Relaxed crystal structures

ScBeC (P-6m2), relaxed in r2SCAN:
{"group": "P-6m2", "cell": {"a": 3.193, "c": 3.463}, "sites": [["Sc", "1a", 0, 0, 0], ["Be", "1d", "1/3", "2/3", 0.5], ["C", "1f", "2/3", "1/3", 0.5]]}

ScBeC (P63/mmc), relaxed in r2SCAN:
{"group": "P6_3/mmc", "cell": {"a": 3.18, "c": 6.959}, "sites": [["Sc", "2a", 0, 0, 0], ["Be", "2c", "1/3", "2/3", 0.25], ["C", "2d", "1/3", "2/3", 0.75]]}

CaBeC (P-6m2), relaxed in r2SCAN:
{"group": "P-6m2", "cell": {"a": 3.309, "c": 3.905}, "sites": [["Ca", "1a", 0, 0, 0], ["Be", "1d", "1/3", "2/3", 0.5], ["C", "1f", "2/3", "1/3", 0.5]]}

ScBeC (P4/nmm), relaxed in r2SCAN:
{"group": "P4/nmm", "origin": 2, "cell": {"a": 3.04, "c": 7.363}, "sites": [["Be", "2a", 0.75, 0.25, 0], ["C", "2c", 0.25, 0.25, 0.1479], ["Sc", "2c", 0.25, 0.25, 0.7099]]}

CaBeC (P4/nmm), relaxed in r2SCAN:
{"group": "P4/nmm", "origin": 2, "cell": {"a": 3.247, "c": 8.229}, "sites": [["Be", "2a", 0.75, 0.25, 0], ["C", "2c", 0.25, 0.25, 0.1208], ["Ca", "2c", 0.25, 0.25, 0.7348]]}

ScBe2C2 (I4/mmm), relaxed in r2SCAN:
{"group": "I4/mmm", "cell": {"a": 3.104, "c": 8.777}, "sites": [["Sc", "2a", 0, 0, 0], ["Be", "4d", 0, 0.5, 0.25], ["C", "4e", 0, 0, 0.364]]}

ScRhH3 (Pm-3m), relaxed in r2SCAN:
{"group": "Pm-3m", "cell": {"a": 3.521}, "sites": [["Sc", "1a", 0, 0, 0], ["Rh", "1b", 0.5, 0.5, 0.5], ["H", "3c", 0, 0.5, 0.5]]}
